Relaxed structures: Pm-3n W(100) on Fd-3m LaNi2(110)

3 cells of W(100) on 2 of LaNi2(110), with [010] along [1-10]; the film is strained by +2.1% and −3.7% in the plane and +0.7% along its normal. The learned potential PET-MAD placed the film on the substrate, for up to three pairs of terminations. DFT then relaxed up to 6 Å on each side of the interface, with the rest of the substrate held and the rest of the film rigid, and the same atoms of each slab alone.

The interface (La20Ni40W60), relaxed in r2SCAN+rVV10:
120
Lattice="5.1454 0 0 0 14.5535 0 0 0 38.4" pbc="T T F"
La 0.01 5.798 7.248
La 0.01 13.075 7.248
La 2.582 3.309 7.263
La 2.582 10.585 7.263
Ni 1.291 0.91 7.787
Ni 3.865 0.904 7.791
Ni 1.291 8.187 7.787
Ni 3.865 8.181 7.791
Ni 0.009 2.845 8.708
Ni 2.581 6.25 8.705
Ni 0.009 10.121 8.708
Ni 2.581 13.526 8.705
Ni 1.29 4.546 9.899
Ni 3.863 4.55 9.899
Ni 1.29 11.823 9.899
Ni 3.863 11.826 9.899
La 2.586 1.86 10.133
La 0.014 7.232 10.132
La 2.586 9.136 10.133
La 0.014 14.509 10.132
Ni 0.005 2.772 11.323
Ni 2.578 6.324 11.325
Ni 0.005 10.049 11.323
Ni 2.578 13.601 11.325
Ni 1.286 0.91 12.606
Ni 3.859 0.91 12.606
La 2.573 3.638 12.606
La 0 5.458 12.606
Ni 1.286 8.186 12.606
Ni 3.859 8.186 12.606
La 2.573 10.915 12.606
La 0 12.734 12.606
Ni 0 2.675 13.865
Ni 2.572 6.401 13.869
Ni 0 10.02 13.877
Ni 2.573 13.632 13.878
Ni 1.323 4.495 15.07
Ni 3.823 4.495 15.07
La 2.574 1.827 15.242
La 0 7.439 15.166
La 2.573 9.239 15.244
Ni 1.289 11.796 15.172
Ni 3.858 11.796 15.172
La 0.001 14.453 15.244
Ni 0.001 2.537 16.393
Ni 2.574 6.342 16.353
Ni 2.574 13.513 16.407
Ni 0.001 10.066 16.525
La 0.002 5.223 17.257
Ni 1.286 0.682 17.736
Ni 3.862 0.682 17.735
Ni 1.347 8.236 17.698
Ni 3.8 8.236 17.699
La 0.002 12.518 17.866
La 2.575 10.768 18.121
La 2.574 3.23 18.311
Ni 0.001 2.452 18.911
Ni 2.575 13.534 18.947
Ni 2.573 6.435 18.965
Ni 0.001 7.077 19.161
W 0.002 9.578 19.772
W 0.001 0.136 19.944
W 0.001 4.8 20.076
W 2.574 9.721 21.04
W 2.573 0.085 21.077
W 2.574 4.882 21.143
W 1.281 12.154 21.113
W 3.866 12.154 21.113
W 1.286 2.469 21.279
W 3.861 2.469 21.28
W 1.3 7.316 21.256
W 3.847 7.316 21.256
W 0 0.027 22.43
W 0 9.739 22.363
W 0.001 4.912 22.482
W 2.573 10.96 23.631
W 2.573 1.238 23.701
W 0 2.463 23.727
W 2.573 3.685 23.714
W 2.574 6.109 23.707
W 0 7.338 23.724
W 2.572 8.55 23.674
W 0 12.168 23.657
W 2.572 13.381 23.651
W 0 9.762 24.946
W 0 0.032 24.974
W 0 4.897 25.01
W 2.573 0.045 26.219
W 1.287 2.472 26.219
W 3.859 2.471 26.22
W 2.573 4.897 26.219
W 1.287 7.323 26.219
W 3.859 7.322 26.22
W 2.573 9.748 26.219
W 1.287 12.174 26.219
W 3.859 12.173 26.22
W 0 0.046 27.518
W 0 4.897 27.518
W 0 9.748 27.518
W 2.574 1.249 28.714
W 0.002 2.471 28.7
W 2.572 3.689 28.714
W 2.574 6.101 28.714
W 0.002 7.322 28.7
W 2.572 8.54 28.714
W 2.574 10.952 28.714
W 0.002 12.174 28.7
W 2.572 13.391 28.714
W 5.145 0.044 30.173
W 5.145 4.895 30.173
W 5.145 9.746 30.173
W 1.295 2.47 31.061
W 3.866 2.473 31.063
W 1.295 7.321 31.061
W 3.866 7.324 31.063
W 1.295 12.172 31.061
W 3.866 12.175 31.063
W 2.574 0.047 31.207
W 2.574 4.898 31.207
W 2.574 9.749 31.207

The strained slab of Pm-3n W(100) alone (W60), relaxed in r2SCAN+rVV10:
60
Lattice="5.1454 0 0 0 14.5535 0 0 0 25.6" pbc="T T F"
W 5.143 0.044 7.226
W 5.143 4.895 7.226
W 5.142 9.746 7.226
W 2.57 0.043 8.235
W 2.57 4.894 8.234
W 2.57 9.746 8.235
W 1.269 2.469 8.385
W 3.869 2.469 8.385
W 1.27 7.32 8.385
W 3.869 7.321 8.385
W 1.269 12.171 8.385
W 3.869 12.172 8.385
W 5.142 0.043 9.61
W 5.142 4.895 9.61
W 5.142 9.746 9.61
W 2.57 1.254 10.833
W 2.569 3.685 10.833
W 2.57 6.105 10.833
W 2.569 8.536 10.833
W 2.57 10.956 10.833
W 2.569 13.387 10.833
W 5.142 2.469 10.896
W 5.142 7.32 10.896
W 5.142 12.171 10.896
W 5.142 0.043 12.18
W 5.142 4.895 12.18
W 5.142 9.746 12.18
W 2.57 0.043 13.394
W 1.283 2.469 13.394
W 3.856 2.469 13.395
W 2.57 4.894 13.394
W 1.283 7.321 13.394
W 3.856 7.32 13.395
W 2.57 9.746 13.394
W 1.283 12.172 13.394
W 3.856 12.171 13.395
W 5.142 0.044 14.692
W 5.142 4.895 14.692
W 5.142 9.746 14.692
W 2.571 1.247 15.889
W 5.144 2.469 15.875
W 2.568 3.687 15.889
W 2.571 6.098 15.889
W 5.144 7.32 15.875
W 2.568 8.538 15.889
W 2.571 10.95 15.889
W 5.144 12.171 15.875
W 2.568 13.389 15.889
W 5.141 0.042 17.348
W 5.141 4.893 17.348
W 5.141 9.744 17.348
W 1.292 2.467 18.236
W 3.863 2.47 18.238
W 1.292 7.319 18.236
W 3.863 7.322 18.238
W 1.292 12.17 18.236
W 3.863 12.173 18.238
W 2.57 0.045 18.382
W 2.57 4.896 18.382
W 2.57 9.747 18.382

The interface (La20Ni40W60), relaxed in r2SCAN+rVV10:
120
Lattice="5.1454 0 0 0 14.5535 0 0 0 38.4" pbc="T T F"
La 2.582 3.309 6.948
La 0.01 5.798 6.933
La 2.582 10.585 6.948
La 0.01 13.075 6.933
Ni 1.291 0.91 7.472
Ni 3.865 0.904 7.476
Ni 1.291 8.187 7.472
Ni 3.865 8.181 7.476
Ni 0.009 2.845 8.393
Ni 2.581 6.25 8.39
Ni 0.009 10.121 8.393
Ni 2.581 13.526 8.39
Ni 1.29 4.546 9.584
Ni 3.863 4.55 9.584
Ni 1.29 11.823 9.584
Ni 3.863 11.826 9.584
La 2.586 1.86 9.818
La 0.014 7.232 9.817
La 2.586 9.136 9.818
La 0.014 14.509 9.817
Ni 0.005 2.772 11.008
Ni 2.578 6.324 11.009
Ni 0.005 10.049 11.008
Ni 2.578 13.601 11.009
Ni 1.286 0.91 12.291
Ni 3.859 0.91 12.291
La 2.573 3.638 12.291
La 0 5.458 12.291
Ni 1.286 8.186 12.291
Ni 3.859 8.186 12.291
La 2.573 10.915 12.291
La 0 12.734 12.291
Ni 2.559 6.343 13.504
Ni 5.124 10.058 13.534
Ni 0.011 2.666 13.592
Ni 2.575 13.68 13.612
Ni 1.305 4.499 14.814
Ni 3.875 4.505 14.828
La 5.115 7.27 14.771
La 2.495 9.145 14.791
Ni 1.278 11.873 14.891
Ni 3.85 11.855 14.892
La 2.586 1.835 14.965
La 0.038 14.491 14.996
Ni 2.573 6.295 15.942
Ni 5.107 10.034 16.005
Ni 0.056 2.751 16.135
Ni 2.634 13.608 16.212
Ni 3.789 8.158 16.98
La 0.196 5.593 17.416
Ni 3.979 0.93 17.537
La 2.44 10.637 17.517
Ni 1.189 8.225 17.569
La 2.758 3.57 17.689
La 0.065 12.835 17.765
Ni 1.423 0.897 18.06
Ni 2.728 6.531 18.355
Ni 0.044 2.883 18.634
Ni 2.871 13.513 18.7
Ni 4.501 8.479 19.134
W 4.049 1.027 20.062
W 3.993 5.938 20.333
W 4.175 10.804 20.286
W 1.422 4.71 20.433
W 1.365 7.135 20.382
W 1.554 9.556 20.401
W 1.529 2.268 20.484
W 1.591 11.967 20.498
W 1.431 14.409 20.479
W 4.04 3.456 21.289
W 4.094 13.232 21.325
W 4.018 8.353 21.491
W 0.185 1.071 22.817
W 2.789 1.074 22.819
W 0.178 5.914 22.831
W 2.765 5.917 22.826
W 1.465 8.353 22.836
W 0.157 10.78 22.811
W 2.752 10.784 22.842
W 1.475 3.495 22.855
W 1.493 13.207 22.876
W 4.047 3.496 23.98
W 4.046 8.345 24.05
W 4.06 13.197 23.998
W 4.048 1.07 25.34
W 1.471 2.282 25.341
W 1.477 4.708 25.339
W 4.048 5.921 25.34
W 1.471 7.133 25.341
W 1.477 9.559 25.339
W 4.048 10.772 25.34
W 1.471 11.984 25.341
W 1.477 14.41 25.339
W 4.049 3.493 26.59
W 4.049 8.345 26.59
W 4.049 13.196 26.59
W 0.182 1.07 27.877
W 2.772 1.069 27.877
W 1.474 3.497 27.867
W 0.182 5.921 27.877
W 2.772 5.92 27.877
W 1.474 8.348 27.867
W 0.182 10.772 27.877
W 2.772 10.771 27.877
W 1.474 13.199 27.867
W 4.045 3.495 29.133
W 4.045 8.346 29.133
W 4.045 13.197 29.133
W 1.469 2.274 30.332
W 1.481 4.716 30.332
W 1.469 7.125 30.332
W 1.481 9.567 30.332
W 1.469 11.976 30.332
W 1.481 14.418 30.332
W 4.047 1.071 30.55
W 4.047 5.922 30.55
W 4.047 10.773 30.55
W 4.039 3.494 31.53
W 4.039 8.345 31.53
W 4.039 13.196 31.53

The strained slab of Pm-3n W(100) alone (W60), relaxed in r2SCAN+rVV10:
60
Lattice="5.1454 0 0 0 14.5535 0 0 0 25.6" pbc="T T F"
W 4.04 1.078 7.207
W 4.04 5.928 7.205
W 4.04 10.777 7.207
W 1.468 2.277 7.336
W 1.466 4.727 7.337
W 1.467 7.128 7.335
W 1.467 9.578 7.338
W 1.467 11.979 7.336
W 1.467 14.43 7.338
W 4.039 3.502 8.208
W 4.039 8.351 8.207
W 4.039 13.203 8.207
W 0.165 1.075 9.691
W 2.767 1.075 9.692
W 1.467 3.5 9.721
W 0.166 5.927 9.691
W 2.768 5.927 9.691
W 1.466 8.352 9.721
W 0.166 10.779 9.691
W 2.767 10.779 9.692
W 1.467 13.203 9.72
W 4.039 3.502 10.877
W 4.039 8.353 10.877
W 4.039 13.204 10.878
W 4.039 1.076 12.204
W 1.463 2.288 12.204
W 1.469 4.714 12.202
W 4.039 5.927 12.204
W 1.463 7.139 12.204
W 1.469 9.565 12.202
W 4.039 10.778 12.204
W 1.463 11.991 12.204
W 1.469 14.416 12.202
W 4.04 3.499 13.453
W 4.04 8.351 13.453
W 4.04 13.202 13.453
W 0.174 1.076 14.74
W 2.763 1.075 14.74
W 1.466 3.503 14.73
W 0.174 5.927 14.74
W 2.763 5.926 14.74
W 1.466 8.354 14.73
W 0.174 10.778 14.74
W 2.763 10.777 14.74
W 1.466 13.205 14.73
W 4.036 3.501 15.996
W 4.036 8.352 15.996
W 4.036 13.203 15.996
W 1.46 2.28 17.195
W 1.472 4.722 17.195
W 1.46 7.131 17.195
W 1.472 9.573 17.195
W 1.46 11.982 17.195
W 1.472 14.425 17.195
W 4.038 1.077 17.413
W 4.038 5.928 17.413
W 4.038 10.779 17.413
W 4.03 3.5 18.393
W 4.03 8.351 18.393
W 4.03 13.203 18.393

The interface (La20Ni40W60), relaxed in r2SCAN+rVV10:
120
Lattice="5.1454 0 0 0 14.5535 0 0 0 38.4" pbc="T T F"
La 2.574 2.178 6.9
Ni 0.003 2.764 6.856
Ni 2.58 6.356 6.861
La 0.003 6.934 6.907
La 2.574 9.455 6.9
Ni 0.003 10.04 6.856
Ni 2.58 13.633 6.861
La 0.003 14.211 6.907
Ni 1.288 4.556 7.903
Ni 3.858 4.553 7.901
Ni 1.288 11.833 7.903
Ni 3.858 11.83 7.901
Ni 0 2.61 9.123
Ni 2.571 6.485 9.129
Ni 0 9.887 9.123
Ni 2.571 13.762 9.129
La 2.577 3.519 10.204
La 0.003 5.572 10.207
La 2.577 10.796 10.204
La 0.003 12.849 10.207
Ni 1.283 0.911 10.283
Ni 3.858 0.909 10.285
Ni 1.283 8.188 10.283
Ni 3.858 8.186 10.285
Ni 0 2.729 11.575
Ni 2.573 6.367 11.575
Ni 0 10.005 11.575
Ni 2.573 13.644 11.575
La 0 0 12.861
La 2.573 1.819 12.861
Ni 1.286 4.548 12.861
Ni 3.859 4.548 12.861
La 0 7.277 12.861
La 2.573 9.096 12.861
Ni 1.286 11.825 12.861
Ni 3.859 11.825 12.861
Ni 0 2.754 14.025
Ni 2.572 6.285 14.098
Ni 5.145 10.002 14.199
Ni 2.572 13.543 14.172
Ni 1.259 0.918 15.298
Ni 3.884 0.918 15.298
La 5.143 12.763 15.344
La 5.144 5.411 15.391
Ni 1.259 8.08 15.372
Ni 3.884 8.08 15.372
La 2.571 3.372 15.695
La 2.571 10.794 15.781
Ni 5.144 2.8 16.409
Ni 2.571 6.02 16.566
Ni 5.143 9.759 16.793
La 2.571 13.847 17.588
La 2.571 8.446 17.794
Ni 5.145 12.659 17.87
Ni 1.331 4.109 18.216
Ni 3.81 4.11 18.216
La 5.141 1.356 18.386
La 5.143 6.482 18.409
Ni 1.206 10.894 18.796
Ni 3.934 10.895 18.796
W 5.141 13.533 20.233
W 5.143 8.858 20.314
W 2.57 2.696 20.43
W 5.143 3.902 20.364
W 2.57 5.116 20.422
W 2.568 12.376 20.533
W 2.569 0.257 20.587
W 2.571 9.941 20.641
W 2.57 7.532 20.663
W 5.143 1.465 21.511
W 5.143 6.352 21.531
W 5.143 11.207 21.451
W 2.57 1.497 22.939
W 1.276 3.912 22.905
W 3.864 3.912 22.905
W 1.269 13.621 22.93
W 3.871 13.621 22.929
W 2.57 6.327 22.964
W 1.268 8.776 22.965
W 3.872 8.776 22.965
W 2.57 11.21 22.97
W 5.143 1.492 24.105
W 5.143 6.342 24.113
W 5.143 11.2 24.104
W 2.567 0.281 25.45
W 2.573 2.707 25.448
W 5.143 3.92 25.449
W 2.567 5.133 25.45
W 2.573 7.558 25.448
W 5.143 8.771 25.449
W 2.567 9.984 25.45
W 2.573 12.409 25.448
W 5.143 13.623 25.449
W 5.144 1.493 26.698
W 5.144 6.344 26.698
W 5.144 11.195 26.698
W 2.57 1.496 27.976
W 1.277 3.92 27.986
W 3.867 3.919 27.985
W 2.57 6.347 27.976
W 1.277 8.771 27.986
W 3.867 8.77 27.985
W 2.57 11.198 27.976
W 1.277 13.622 27.986
W 3.867 13.622 27.985
W 5.14 1.494 29.241
W 5.14 6.345 29.241
W 5.14 11.196 29.241
W 2.564 0.273 30.441
W 2.576 2.715 30.44
W 2.564 5.124 30.441
W 2.576 7.566 30.44
W 2.564 9.975 30.441
W 2.576 12.418 30.44
W 5.142 3.921 30.659
W 5.142 8.772 30.659
W 5.142 13.623 30.659
W 5.134 1.493 31.639
W 5.134 6.344 31.639
W 5.134 11.196 31.639
